Relaxed point defects in CdAl4As4S (R3m)

Each is one defect in a periodic cell, named by the atoms that it adds and removes. Nearby atoms may have rearranged, and its site needn't be the most stable one. Unless it was free, the lattice is the bulk crystal's, which may come from another functional.

Cd in place of one As atom (Al28As27Cd8S7, charge -3), relaxed in r2SCAN+rVV10:
70
Lattice="-8.0342 -6.9578 0 2.0086 -10.4368 0 0 -2.3193 16.5098" pbc="T T T"
Cd -6.05 -10.335 0.042
Cd -3.895 -6.982 0.032
Cd -2.079 -10.52 0.053
As -0.004 -6.97 2.543
As -2.002 -3.471 2.548
As -6.03 -17.388 2.568
As -4.024 -13.917 2.566
As -2.036 -10.454 2.633
As -6.036 -10.419 2.624
As -4.011 -6.956 2.61
Al -6.025 -15.075 3.376
Al -4.034 -11.615 3.405
Al 0.008 -11.599 3.376
Al -6.029 -8.104 3.399
Al -2.002 -8.118 3.377
Al -0.004 -4.662 3.358
Al -4.003 -4.624 3.357
As -6.03 -15.079 5.835
As -0.003 -11.594 5.835
As -2.027 -8.114 5.825
As -0.009 -4.661 5.815
As -4.003 -4.617 5.81
As -4.035 -11.603 5.86
As -6.039 -8.104 5.852
Al -3.988 -16.213 6.66
Al -6.033 -12.771 6.676
Al -2.004 -12.751 6.672
Al -4.026 -9.276 6.667
Al -0.018 -9.267 6.656
Al -2.012 -5.801 6.667
Al -0.002 -2.35 6.657
As -4.015 -16.232 9.077
As -6.027 -12.756 9.121
As -2.014 -12.744 9.118
As -4.029 -9.281 9.113
As -0.007 -9.264 9.072
As -2.016 -5.796 9.118
As -0.01 -2.318 9.074
Al -1.989 -10.418 9.948
Al -4.032 -6.959 9.949
Al -2 -3.468 9.948
Al -6.03 -17.389 10.003
Al -4.01 -13.938 9.953
Al -6.049 -10.427 9.951
Al 0.006 -6.968 9.954
As -3.984 -13.885 12.403
As -0.115 -13.931 12.393
As -6.011 -10.472 12.397
As -2.04 -10.419 12.394
As -3.97 -7.057 12.396
As 0.044 -6.856 12.401
Cd -6.021 -17.394 12.451
Al -2.051 -15.182 13.123
Al -4.004 -11.597 13.138
Al -1.906 -8.104 13.115
Al -0.053 -4.555 13.116
Al -6.001 -15.082 13.169
Al 0.009 -11.595 13.163
Al -6.04 -8.135 13.193
S -2.045 -15.13 15.42
S -4.01 -11.596 15.434
S -1.939 -8.106 15.413
S -0.017 -4.57 15.414
S -6.015 -14.936 15.511
S -0.128 -11.667 15.507
S -5.907 -8.193 15.526
Cd 0.077 -9.318 16.438
Cd -6.038 -19.63 16.465
Cd -4.083 -16.28 16.463
Cd -1.998 -5.783 16.463

Cd in place of one As atom (Al28As27Cd8S7, charge -2, atomic moments summing to 0.4 μB), relaxed in r2SCAN+rVV10:
70
Lattice="-8.0342 -6.9578 0 2.0086 -10.4368 0 0 -2.3193 16.5098" pbc="T T T"
Cd -2.052 -10.502 0.045
Cd -3.901 -7.003 0.035
Cd 0.036 -6.995 0.001
Cd -6.042 -10.332 0.054
As -6.033 -17.39 2.571
As -4.018 -13.914 2.588
As -6.032 -10.424 2.625
As -2.032 -10.446 2.62
As -4.011 -6.957 2.605
As -0.008 -6.973 2.585
As -2.003 -3.474 2.556
Al -6.02 -15.078 3.38
Al -4.026 -11.609 3.407
Al 0.002 -11.6 3.372
Al -6.027 -8.106 3.388
Al -2.013 -8.12 3.388
Al -0.004 -4.658 3.36
Al -4 -4.629 3.363
As -6.03 -15.078 5.838
As -0.009 -11.594 5.832
As -6.039 -8.106 5.838
As -2.036 -8.11 5.834
As -0.009 -4.667 5.811
As -4.001 -4.624 5.818
As -4.032 -11.601 5.865
Al -3.991 -16.22 6.642
Al -0.023 -9.266 6.635
Al -0.004 -2.354 6.614
Al -6.033 -12.769 6.671
Al -2.007 -12.757 6.669
Al -4.033 -9.275 6.662
Al -2.007 -5.799 6.671
As -0.012 -2.36 9.028
As -4.023 -16.244 9.063
As -6.028 -12.754 9.124
As -2.031 -12.761 9.124
As -4.035 -9.277 9.11
As -0.023 -9.271 9.055
As -2.01 -5.796 9.128
Al -6.049 -17.442 9.879
Al -4.032 -13.958 9.947
Al -6.046 -10.425 9.944
Al -2.005 -10.43 9.922
Al -4.029 -6.955 9.929
Al 0.013 -6.979 9.942
Al -2.003 -3.463 9.936
Cd -5.972 -17.44 12.348
As -4.052 -13.979 12.409
As -0.04 -13.832 12.394
As -6.021 -10.423 12.4
As -2.112 -10.424 12.374
As -3.917 -6.966 12.378
As 0.047 -6.895 12.401
Al -1.998 -15.091 13.134
Al -4.066 -11.654 13.138
Al -1.931 -8.106 13.131
Al -0.032 -4.564 13.137
Al -0.059 -11.457 13.186
Al -5.94 -8.065 13.212
Al -6.077 -15.148 13.298
S -2.02 -15.108 15.421
S -4.009 -11.617 15.424
S -1.949 -8.118 15.417
S -0.012 -4.586 15.425
S -0.086 -11.632 15.491
S -5.899 -8.178 15.522
S -6.018 -14.978 15.576
Cd -6.016 -19.645 16.479
Cd -4.028 -16.28 16.502
Cd -1.996 -5.796 16.481

Cd in place of one Al atom (Al27As28Cd8S7, charge -1), relaxed in r2SCAN+rVV10:
70
Lattice="-8.0342 -6.9578 0 2.0086 -10.4368 0 0 -2.3193 16.5098" pbc="T T T"
Cd -2.041 -10.469 0.017
Cd -6.03 -10.397 0.016
Cd 2.005 -10.424 0.001
Cd -3.982 -6.971 0.004
As -6.029 -17.394 2.575
As -4.022 -13.917 2.573
As -6.03 -10.431 2.585
As -2.019 -10.443 2.585
As -4.024 -6.954 2.571
As -0.006 -6.968 2.56
As -2.002 -3.474 2.555
Al -4.003 -4.632 3.348
Al -6.024 -15.079 3.369
Al -4.02 -11.604 3.372
Al 0.004 -11.599 3.369
Al -6.025 -8.116 3.376
Al -2.016 -8.118 3.355
Al 0.003 -4.655 3.35
As -6.028 -15.079 5.825
As -4.023 -11.597 5.829
As 0.001 -11.589 5.825
As -6.037 -8.109 5.83
As -2.032 -8.113 5.802
As 0 -4.657 5.8
As -4.003 -4.621 5.796
Al -3.987 -16.218 6.629
Al -6.023 -12.767 6.639
Al -1.998 -12.75 6.636
Al -4.026 -9.277 6.635
Al -0.021 -9.262 6.628
Al -2.007 -5.801 6.629
Al 0 -2.349 6.629
As -3.896 -16.165 9.043
As -0.112 -9.197 9.042
As -0.01 -2.448 9.045
As -6.002 -12.789 9.097
As -1.989 -12.713 9.093
As -4.064 -9.285 9.091
As -2.012 -5.8 9.088
Cd -6.021 -17.391 9.899
Al -3.964 -13.916 9.878
Al -6.048 -10.475 9.876
Al -2.024 -10.396 9.876
Al -4.002 -6.961 9.874
Al -0.001 -6.947 9.877
Al -2.011 -3.492 9.874
As -4.018 -13.918 12.352
As -0.004 -13.912 12.35
As -6.028 -10.433 12.351
As -2.005 -10.436 12.352
As -4.024 -6.965 12.351
As 0.006 -6.958 12.353
As -6.028 -17.395 12.516
Al -2.004 -15.082 13.136
Al -4.012 -11.599 13.133
Al -2.003 -8.118 13.135
Al 0.004 -4.64 13.136
Al -6.018 -15.082 13.177
Al 0.007 -11.599 13.177
Al -6.028 -8.12 13.178
S -2.019 -15.091 15.407
S -6.024 -15.03 15.449
S -4.015 -11.597 15.405
S -0.042 -11.624 15.449
S -5.994 -8.138 15.449
S -1.993 -8.114 15.406
S -0.003 -4.622 15.407
Cd -4.03 -16.244 16.507
Cd 0.014 -9.289 16.494
Cd -2.004 -5.794 16.493

Al in place of one S atom (Al29As28Cd7S6, charge +1), relaxed in r2SCAN+rVV10:
70
Lattice="-8.0342 -6.9578 0 2.0086 -10.4368 0 0 -2.3193 16.5098" pbc="T T T"
Cd -6.028 -10.542 0.03
Cd -2.005 -10.335 0.033
Cd -2.165 -3.453 0.015
Cd -4.56 -13.007 0.071
Cd -7.995 -7.147 0.115
Cd -3.863 -6.93 0.072
Cd 0.515 -6.03 0.111
As -4.031 -13.855 2.511
As -0.009 -6.91 2.526
As -6.041 -17.336 2.642
As -2.015 -10.388 2.594
As -6.038 -10.346 2.645
As -4.051 -6.895 2.611
As -1.998 -3.438 2.581
Al -2.012 -8.058 3.339
Al -4.019 -4.564 3.337
Al -6.028 -14.99 3.352
Al -4.039 -11.562 3.392
Al -0.008 -11.569 3.381
Al -6.04 -8.066 3.424
Al 0.016 -4.62 3.392
As -6.029 -15.069 5.816
As -0.015 -11.593 5.841
As -2.017 -8.105 5.806
As -4.024 -4.622 5.814
As -0.009 -4.649 5.837
As -4.02 -11.59 5.85
As -6.031 -8.101 5.872
Al -4.009 -16.218 6.624
Al -6.025 -12.765 6.629
Al -2.013 -12.76 6.646
Al -4.011 -9.274 6.628
Al -0.006 -9.268 6.602
Al -2.014 -5.802 6.625
Al -0.006 -2.341 6.599
As -0.014 -2.421 9.05
As -4 -16.269 9.09
As -6.029 -12.813 9.093
As -2.017 -12.808 9.116
As -4.015 -9.315 9.097
As -0.018 -9.32 9.071
As -2.008 -5.858 9.101
Al -6.021 -17.487 9.691
Al -4.028 -13.966 9.911
Al -6.015 -10.498 9.861
Al -2.011 -10.49 9.894
Al -4.004 -7.011 9.908
Al 0.017 -7.019 9.906
Al -2.019 -3.549 9.896
As -6.017 -17.591 12.153
As -6.023 -10.556 12.326
As -4.03 -13.995 12.395
As -2.017 -10.501 12.367
As 0.027 -7.056 12.401
As -3.989 -7.024 12.387
As -2.021 -3.605 12.372
Al -5.998 -15.273 13.058
Al -0.02 -11.721 13.073
Al -5.97 -8.26 13.059
Al -2.034 -15.146 13.205
Al -4.013 -11.667 13.171
Al -1.978 -8.192 13.205
Al 0.015 -4.726 13.172
Al -5.957 -17.17 14.794
S -6.153 -8.022 15.344
S -4.06 -11.533 15.438
S 0.194 -11.421 15.354
S -0.027 -4.714 15.43
S -2.169 -15 15.467
S -1.865 -8.128 15.47

Al in place of one S atom (Al29As28Cd7S6, charge +3), relaxed in r2SCAN+rVV10:
70
Lattice="-8.0342 -6.9578 0 2.0086 -10.4368 0 0 -2.3193 16.5098" pbc="T T T"
Cd -2.075 -3.451 0.04
Cd -4.026 -13.645 0.079
Cd -2.069 -10.379 0.084
Cd -3.943 -6.96 0.076
Cd -0.036 -6.707 0.099
Cd -0.01 -0.242 0.121
Cd -5.985 -10.214 0.153
As -6.032 -17.396 2.636
As -4.031 -13.889 2.61
As -1.992 -10.413 2.617
As -4.053 -6.942 2.61
As 0.003 -6.938 2.621
As -2.014 -3.464 2.589
As -6.026 -10.453 2.661
Al -6.022 -15.072 3.381
Al -3.988 -11.582 3.415
Al 0.002 -11.603 3.412
Al -6.033 -8.118 3.421
Al -2.027 -8.098 3.378
Al -4.005 -4.624 3.374
Al -0.025 -4.626 3.412
As -6.029 -15.07 5.826
As -2.014 -8.097 5.825
As -4.022 -4.626 5.826
As -4.013 -11.59 5.854
As -0.012 -11.594 5.856
As -6.027 -8.113 5.861
As -0.006 -4.632 5.85
Al -4.011 -16.225 6.613
Al -6.022 -12.757 6.617
Al -2.009 -12.76 6.645
Al -4.006 -9.272 6.624
Al -0.004 -9.269 6.606
Al -2.01 -5.792 6.628
Al -0.002 -2.317 6.629
As -3.995 -16.228 9.081
As -6.026 -12.767 9.08
As -2.011 -12.769 9.107
As -4.009 -9.279 9.083
As -0.016 -9.274 9.075
As -2.005 -5.806 9.094
As -0.003 -2.338 9.097
Al -6.017 -17.391 9.715
Al -6.006 -10.451 9.842
Al -4.024 -13.921 9.872
Al -2.008 -10.453 9.861
Al -4 -6.973 9.866
Al 0.015 -6.968 9.864
Al -2.01 -3.497 9.872
As -6.022 -17.471 12.288
As -6.022 -10.493 12.314
As -2.024 -10.456 12.334
As -4.002 -6.968 12.342
As -2.001 -3.539 12.345
As -4.003 -13.937 12.366
As -0.021 -6.985 12.362
Al -6.022 -15.077 13.022
Al -5.953 -8.201 13.046
Al -2.001 -15.102 13.139
Al -0.054 -11.672 13.05
Al -4.014 -11.617 13.118
Al -2.015 -8.155 13.129
Al 0.022 -4.669 13.127
Al -6.004 -17.112 14.837
S -6.185 -8.025 15.35
S -2.021 -14.969 15.408
S -4.021 -11.559 15.396
S 0.176 -11.47 15.359
S -2.033 -8.084 15.399
S 0.016 -4.764 15.397

Al in place of one S atom (Al29As28Cd7S6, charge -1), relaxed in r2SCAN+rVV10:
70
Lattice="-8.0342 -6.9578 0 2.0086 -10.4368 0 0 -2.3193 16.5098" pbc="T T T"
Cd -3.914 -13.926 0.082
Cd 0.069 -6.361 0.137
Cd -6.543 -10.733 0.169
As -5.99 -17.399 2.547
As -1.975 -10.452 2.536
As -3.984 -7.002 2.553
As -1.953 -3.516 2.568
As -3.933 -13.965 2.66
As -6.001 -10.446 2.67
As 0.016 -6.984 2.652
Al 0.044 -11.612 3.314
Al -5.976 -15.093 3.371
Al -3.967 -11.63 3.351
Al -1.985 -8.158 3.379
Al -5.994 -8.123 3.369
Al -3.946 -4.687 3.371
Al 0.043 -4.674 3.44
As -6.019 -15.085 5.838
As -3.997 -11.593 5.822
As 0.025 -11.594 5.782
As -6.015 -8.115 5.831
As -2.013 -8.129 5.846
As -3.99 -4.657 5.828
As -0.001 -4.652 5.878
Al -3.997 -16.24 6.626
Al -6.001 -12.762 6.63
Al -1.97 -12.757 6.587
Al 0.006 -9.291 6.634
Al 0.014 -2.326 6.616
Al -4.01 -9.287 6.652
Al -2.006 -5.812 6.653
As -1.981 -12.731 9.034
As -4.021 -16.236 9.073
As -6.03 -12.762 9.086
As -4.029 -9.275 9.113
As -0.018 -9.281 9.097
As -2.046 -5.778 9.092
As 0.003 -2.336 9.062
Al -3.972 -13.902 9.819
Al -6.024 -17.423 9.854
Al -6.027 -10.45 9.908
Al -2.021 -10.446 9.923
Al -4.031 -6.954 9.915
Al -0.039 -6.942 9.861
Al -2.007 -3.455 9.903
As -3.982 -13.905 12.234
As -6.033 -17.422 12.282
As -0.101 -6.917 12.292
As -0.018 -13.851 12.365
As -2.065 -10.452 12.395
As -6.049 -10.439 12.366
As -4.045 -6.938 12.369
Al -6.065 -15.034 12.887
Al -2.003 -15.052 13.162
Al -4.073 -11.662 13.184
Al -0.001 -11.525 13.198
Al -6.035 -8.114 13.176
Al -2.051 -8.128 13.169
Al -0.036 -4.617 13.159
Al -5.716 -15.158 15.274
S -1.882 -14.975 15.413
S -4.239 -11.956 15.438
S -5.941 -8.19 15.429
S -2.171 -8.214 15.426
S -0.091 -4.511 15.414
S 0.038 -11.238 15.456
Cd -1.935 -12.623 16.447
Cd 1.961 -12.599 16.471
Cd -4.105 -9.605 16.481
Cd -2.029 -5.871 16.482

Al in place of one S atom (Al29As28Cd7S6, charge -3), loosely relaxed in r2SCAN+rVV10:
70
Lattice="-8.0342 -6.9578 0 2.0086 -10.4368 0 0 -2.3193 16.5098" pbc="T T T"
Cd -0.03 -6.467 0.183
Cd -3.927 -13.242 0.279
As -6.038 -17.395 2.488
As -6.03 -10.467 2.487
As -2.052 -10.477 2.527
As -4.042 -6.992 2.536
As -1.974 -3.509 2.563
As -0.072 -6.987 2.728
As -3.962 -13.943 2.776
Al -6.035 -15.098 3.334
Al -0.002 -11.605 3.285
Al -6.049 -8.178 3.297
Al -4.058 -11.597 3.409
Al -2.059 -8.175 3.367
Al -3.962 -4.689 3.372
Al 0.05 -4.65 3.391
As -6.033 -15.108 5.82
As 0.002 -11.61 5.772
As -2.051 -8.167 5.841
As -6.041 -8.129 5.789
As -3.977 -4.682 5.84
As -4.02 -11.601 5.873
As 0.01 -4.663 5.851
Al -4.004 -16.256 6.613
Al -6.016 -12.795 6.644
Al -1.987 -12.781 6.603
Al -0.011 -9.304 6.617
Al -1.981 -5.846 6.644
Al 0.001 -2.344 6.596
Al -4.052 -9.293 6.663
As 0.001 -2.359 9.031
As -4.018 -16.249 9.065
As -6.023 -12.79 9.102
As -1.989 -12.765 9.061
As -4.036 -9.287 9.105
As -0.008 -9.29 9.073
As -1.997 -5.826 9.089
Al -6.025 -17.453 9.847
Al -3.986 -13.934 9.905
Al -6.032 -10.466 9.896
Al -2.009 -10.45 9.898
Al -4.015 -6.964 9.898
Al 0.004 -6.982 9.948
Al -1.99 -3.501 9.888
As -6.036 -17.411 12.247
As -3.994 -13.92 12.335
As -6.028 -10.446 12.328
As -2.019 -10.429 12.339
As -4.015 -6.954 12.328
As -1.996 -3.484 12.327
As 0.002 -6.949 12.387
Al -0.001 -11.599 13.137
Al -6.035 -8.121 13.123
Al -6.001 -15.086 13.237
Al -1.981 -15.079 13.163
Al -4.013 -11.608 13.159
Al -2.009 -8.117 13.175
Al 0.012 -4.625 13.208
S -5.983 -7.999 15.348
S -1.77 -15.144 15.398
S -4.161 -11.696 15.389
S -0.192 -11.554 15.36
S -2.19 -8.138 15.414
S 0.165 -4.489 15.436
Al -5.948 -16.121 15.455
Cd -6.102 -13.533 16.266
Cd -2.111 -12.818 16.404
Cd 1.945 -12.491 16.374
Cd -4.174 -9.397 16.434
Cd -1.725 -5.823 16.472

Al in place of one S atom (Al29As28Cd7S6, charge +2, atomic moments summing to 0.4 μB), relaxed in r2SCAN+rVV10:
70
Lattice="-8.0342 -6.9578 0 2.0086 -10.4368 0 0 -2.3193 16.5098" pbc="T T T"
Cd -2.177 -3.472 0.019
Cd -4.51 -13.166 0.064
Cd -6.043 -10.543 0.057
Cd -2.035 -10.358 0.056
Cd -3.862 -6.972 0.072
Cd 0.453 -6.204 0.091
Cd 0.039 -0.223 0.113
As -4.032 -13.859 2.537
As -6.041 -17.347 2.635
As -6.035 -10.401 2.65
As -2.008 -10.393 2.607
As -4.051 -6.907 2.605
As -0.006 -6.914 2.552
As -2.001 -3.442 2.579
Al -2.019 -8.067 3.347
Al -4.012 -4.578 3.338
Al -6.026 -15.007 3.364
Al -4.014 -11.573 3.409
Al -0.003 -11.577 3.389
Al -6.041 -8.079 3.398
Al -0.008 -4.627 3.408
As -6.028 -15.066 5.821
As -0.011 -11.59 5.846
As -2.01 -8.095 5.81
As -4.028 -4.619 5.809
As -4.016 -11.586 5.858
As -6.028 -8.112 5.851
As -0.009 -4.637 5.85
Al -4.009 -16.224 6.609
Al -6.023 -12.759 6.625
Al -2.008 -12.758 6.642
Al -4.004 -9.268 6.623
Al -0.004 -9.266 6.604
Al -2.017 -5.792 6.623
Al -0.004 -2.325 6.615
As -3.99 -16.254 9.082
As -6.025 -12.789 9.089
As -2.009 -12.789 9.11
As -4.008 -9.298 9.091
As -0.018 -9.297 9.078
As -2.008 -5.831 9.097
As -0.007 -2.382 9.081
Al -6.015 -17.437 9.693
Al -4.02 -13.946 9.883
Al -6.006 -10.475 9.858
Al -2.01 -10.476 9.885
Al -3.996 -6.997 9.899
Al 0.016 -6.99 9.883
Al -2.016 -3.526 9.896
As -6.017 -17.557 12.224
As -6.023 -10.535 12.327
As -4.006 -13.97 12.372
As -2.023 -10.483 12.361
As -3.984 -7.006 12.379
As 0.003 -7.026 12.381
As -2.016 -3.583 12.376
Al -6.003 -15.179 12.994
Al -0.05 -11.709 13.089
Al -5.941 -8.248 13.076
Al -2.023 -15.135 13.199
Al -4.015 -11.651 13.16
Al -1.985 -8.183 13.195
Al 0.018 -4.705 13.166
Al -5.972 -17.202 14.769
S -4.078 -11.577 15.431
S 0.191 -11.418 15.374
S -6.157 -8.004 15.361
S -0.022 -4.756 15.428
S -2.165 -15.004 15.461
S -1.882 -8.138 15.46

Al in place of one S atom (Al29As28Cd7S6, charge -2, atomic moments summing to 0.4 μB), relaxed in r2SCAN+rVV10:
70
Lattice="-8.0342 -6.9578 0 2.0086 -10.4368 0 0 -2.3193 16.5098" pbc="T T T"
Cd -3.989 -13.923 0.095
Cd -6.366 -10.706 0.087
Cd 0.097 -6.554 0.091
As -6.008 -17.384 2.545
As -2 -10.453 2.537
As -3.997 -6.981 2.575
As -1.969 -3.502 2.571
As -3.953 -13.956 2.686
As -6.014 -10.424 2.652
As -0.012 -6.983 2.659
Al 0.026 -11.602 3.31
Al -6.002 -15.081 3.375
Al -3.995 -11.616 3.355
Al -2 -8.156 3.379
Al -6.011 -8.115 3.368
Al -3.961 -4.669 3.385
Al 0.037 -4.664 3.405
As -6.023 -15.083 5.845
As -4.004 -11.593 5.829
As 0.02 -11.592 5.782
As -6.022 -8.104 5.835
As -2.023 -8.137 5.849
As -3.989 -4.652 5.842
As -0.003 -4.652 5.857
Al -4 -16.233 6.64
Al -6.008 -12.76 6.632
Al -1.975 -12.753 6.594
Al 0.003 -9.29 6.634
Al -2.001 -5.816 6.648
Al 0.01 -2.33 6.609
Al -4.022 -9.287 6.654
As -1.978 -12.728 9.038
As -4.024 -16.231 9.085
As -6.026 -12.762 9.085
As -4.032 -9.276 9.109
As -0.009 -9.276 9.09
As -2.037 -5.79 9.085
As 0.001 -2.341 9.051
Al -3.968 -13.895 9.846
Al -6.025 -17.432 9.866
Al -6.03 -10.451 9.908
Al -2.012 -10.435 9.914
Al -4.03 -6.955 9.914
Al -0.028 -6.942 9.88
Al -2.005 -3.468 9.899
As -6.039 -17.428 12.281
As -3.985 -13.897 12.256
As -0.069 -6.919 12.302
As -0.016 -13.884 12.351
As -6.039 -10.439 12.355
As -2.039 -10.436 12.368
As -4.042 -6.949 12.359
Al -6.047 -15.054 12.971
Al -2.011 -15.066 13.165
Al -4.039 -11.629 13.18
Al -0.006 -11.564 13.185
Al -6.041 -8.117 13.172
Al -2.03 -8.117 13.165
Al -0.019 -4.62 13.17
Al -5.826 -15.176 15.354
S -1.89 -15.08 15.408
S -4.143 -11.752 15.425
S -0.074 -11.421 15.432
S -5.951 -8.193 15.415
S -2.127 -8.153 15.413
S -0.039 -4.479 15.416
Cd -2.019 -12.755 16.437
Cd 1.948 -12.565 16.459
Cd -4.038 -9.468 16.492
Cd -1.936 -5.838 16.478

Al in place of one Cd atom (Al29As28Cd6S7, charge +1), relaxed in r2SCAN+rVV10:
70
Lattice="-8.0342 -6.9578 0 2.0086 -10.4368 0 0 -2.3193 16.5098" pbc="T T T"
Cd -4.057 -13.903 0.022
Cd -2.009 -10.477 0.02
Cd -5.985 -10.413 0.017
Cd -4.006 -6.961 0.027
Cd 0.005 -6.947 0.023
Cd -2.023 -3.475 0.027
As -6.031 -17.396 2.323
As -4.02 -13.92 2.583
As -6.037 -10.444 2.578
As -2.018 -10.436 2.58
As -4.022 -6.952 2.585
As -0.014 -6.964 2.583
As -2.008 -3.481 2.586
Al -6.028 -15.097 3.309
Al 0.014 -11.588 3.31
Al -6.038 -8.116 3.308
Al -4.02 -11.601 3.368
Al -2.014 -8.124 3.375
Al -4.014 -4.639 3.374
Al -0.001 -4.649 3.374
As -6.033 -15.097 5.782
As -4.023 -11.597 5.823
As 0.015 -11.58 5.783
As -6.047 -8.107 5.782
As -2.018 -8.117 5.832
As -4.019 -4.633 5.831
As -0.008 -4.645 5.832
Al -4.017 -16.238 6.617
Al -6.024 -12.776 6.608
Al -1.992 -12.744 6.608
Al -4.03 -9.275 6.615
Al 0.001 -9.277 6.628
Al -2.012 -5.803 6.644
Al 0.002 -2.32 6.615
As -4.021 -16.235 9.084
As -6.029 -12.764 9.079
As -2.001 -12.744 9.078
As -4.02 -9.278 9.09
As 0.001 -9.263 9.098
As -2.024 -5.802 9.113
As -0.002 -2.315 9.083
Al -6.023 -17.394 9.887
Al -4.007 -13.914 9.875
Al -6.023 -10.444 9.875
Al -1.994 -10.437 9.901
Al -4.031 -6.97 9.911
Al 0.002 -6.945 9.91
Al -2.005 -3.478 9.887
As -4.016 -13.911 12.347
As -6.028 -17.383 12.363
As -6.018 -10.444 12.353
As -1.982 -10.442 12.388
As -4.045 -6.979 12.397
As -0.008 -6.929 12.395
As -2.019 -3.485 12.363
Al -6.022 -15.06 13.147
Al -2.019 -15.088 13.149
Al -3.997 -11.601 13.146
Al 0.038 -11.619 13.161
Al -6.06 -8.145 13.162
Al -2.006 -8.119 13.159
Al 0.005 -4.6 13.162
S -2.03 -15.106 15.417
S -6.044 -15.044 15.414
S -3.979 -11.583 15.415
S -2.008 -8.111 15.428
S 0.149 -11.69 15.492
S -6.185 -8.21 15.492
S 0.002 -4.459 15.492
Al -0.002 -2.32 16.36

S in place of one As atom (Al64As63Cd16S17, charge +1), relaxed in r2SCAN+rVV10:
160
Lattice="-16.0685 0 0 -8.0342 -13.9157 0 -8.0342 4.6386 16.5098" pbc="T T T"
As -22.106 -10.473 2.556
As -10.04 -10.469 2.556
As -18.076 -10.441 2.566
As -14.062 -10.437 2.566
As -20.088 -6.958 2.565
As -16.072 -6.965 2.566
As -12.051 -6.961 2.565
As -8.033 -6.962 2.561
As -18.051 -3.458 2.556
As -14.085 -3.46 2.556
As -10.047 -3.483 2.561
As -6.023 -3.48 2.561
S -16.068 -0.002 2.587
As -12.082 0.01 2.555
As -8.038 -0.003 2.564
As -3.988 0.006 2.555
Al -24.108 -11.599 3.366
Al -20.08 -11.59 3.364
Al -16.068 -11.6 3.358
Al -12.063 -11.595 3.364
Al -22.102 -8.126 3.352
Al -18.082 -8.12 3.358
Al -14.06 -8.117 3.358
Al -10.034 -8.123 3.352
Al -16.068 -4.653 3.365
Al -20.083 -4.629 3.352
Al -12.053 -4.632 3.353
Al -8.034 -4.64 3.352
Al -18.076 -1.159 3.366
Al -14.056 -1.163 3.367
Al -10.054 -1.167 3.352
Al -6.02 -1.165 3.353
As -24.103 -11.622 5.809
As -20.082 -11.593 5.822
As -16.07 -11.597 5.819
As -12.057 -11.595 5.822
As -22.097 -8.119 5.81
As -18.076 -8.116 5.819
As -14.058 -8.119 5.819
As -10.042 -8.121 5.81
As -20.083 -4.637 5.81
As -16.066 -4.644 5.822
As -12.05 -4.637 5.811
As -8.033 -4.639 5.813
As -10.046 -1.159 5.81
As -6.022 -1.161 5.811
As -18.055 -1.147 5.81
As -14.081 -1.147 5.809
Al -24.103 -9.278 6.606
Al -20.086 -9.27 6.622
Al -16.069 -9.277 6.622
Al -12.05 -9.274 6.626
Al -22.093 -5.797 6.618
Al -18.08 -5.798 6.625
Al -14.054 -5.801 6.623
Al -10.042 -5.799 6.618
Al -20.084 -2.319 6.606
Al -16.068 -2.332 6.633
Al -12.052 -2.319 6.606
Al -8.035 -2.318 6.616
Al -18.089 1.167 6.632
Al -14.049 1.167 6.632
Al -10.041 1.158 6.625
Al -6.031 1.157 6.623
As -24.101 -9.282 9.066
As -20.081 -9.278 9.081
As -16.067 -9.278 9.081
As -12.053 -9.28 9.085
As -22.087 -5.801 9.079
As -18.072 -5.8 9.084
As -14.06 -5.802 9.082
As -10.046 -5.803 9.079
As -20.081 -2.317 9.067
As -16.067 -2.32 9.085
As -12.054 -2.319 9.066
As -8.034 -2.314 9.077
As -18.076 1.159 9.084
As -14.059 1.16 9.084
As -10.042 1.162 9.084
As -6.027 1.162 9.082
Al -26.109 -10.434 9.881
Al -22.093 -10.433 9.881
Al -18.073 -10.434 9.891
Al -14.063 -10.436 9.891
Al -24.1 -6.959 9.873
Al -20.079 -6.96 9.89
Al -16.067 -6.962 9.891
Al -12.054 -6.961 9.891
Al -22.093 -3.477 9.873
Al -18.079 -3.479 9.882
Al -14.056 -3.481 9.881
Al -10.042 -3.479 9.873
Al -20.088 -0.001 9.881
Al -16.068 0 9.888
Al -12.049 -0.002 9.881
Al -8.034 0.005 9.89
As -26.107 -10.436 12.341
As -22.093 -10.437 12.341
As -24.1 -6.96 12.335
As -22.091 -3.478 12.336
As -18.077 -3.478 12.342
As -14.058 -3.479 12.341
As -10.042 -3.48 12.336
As -20.084 -0.001 12.341
As -16.067 0 12.347
As -12.05 -0.003 12.341
As -18.073 -10.436 12.359
As -14.06 -10.436 12.359
As -20.081 -6.959 12.357
As -16.067 -6.961 12.359
As -12.052 -6.96 12.358
As -8.033 0.002 12.357
Al -26.106 -8.118 13.135
Al -22.095 -8.118 13.134
Al -24.101 -4.639 13.125
Al -20.086 -4.635 13.134
Al -16.068 -4.634 13.132
Al -12.05 -4.635 13.134
Al -22.09 -1.161 13.134
Al -18.076 -1.159 13.134
Al -14.058 -1.16 13.135
Al -10.044 -1.163 13.134
Al -20.079 2.318 13.131
Al -16.066 2.32 13.135
Al -12.053 2.316 13.132
Al -18.073 -8.119 13.153
Al -14.062 -8.119 13.152
Al -8.032 2.323 13.153
S -30.126 -8.115 15.439
S -26.102 -8.11 15.4
S -22.101 -8.112 15.399
S -18.079 -8.117 15.44
S -28.111 -4.634 15.399
S -24.102 -4.638 15.39
S -20.095 -4.634 15.4
S -16.07 -4.63 15.397
S -26.108 -1.17 15.399
S -22.093 -1.167 15.399
S -18.079 -1.159 15.397
S -14.057 -1.162 15.397
S -24.1 2.317 15.44
S -20.075 2.318 15.397
S -16.066 2.322 15.397
S -12.056 2.313 15.397
Cd -16.068 -9.278 16.448
Cd -26.104 -5.793 16.5
Cd -22.103 -5.795 16.5
Cd -18.085 -5.765 16.488
Cd -14.056 -5.763 16.489
Cd -24.101 -2.329 16.5
Cd -20.082 -2.319 16.5
Cd -16.069 -2.309 16.494
Cd -12.053 -2.318 16.5
Cd -22.064 1.138 16.488
Cd -10.067 1.136 16.488
Cd -18.066 1.155 16.494
Cd -14.068 1.152 16.494
Cd -20.053 4.628 16.488
Cd -16.069 4.635 16.5
Cd -12.085 4.623 16.488
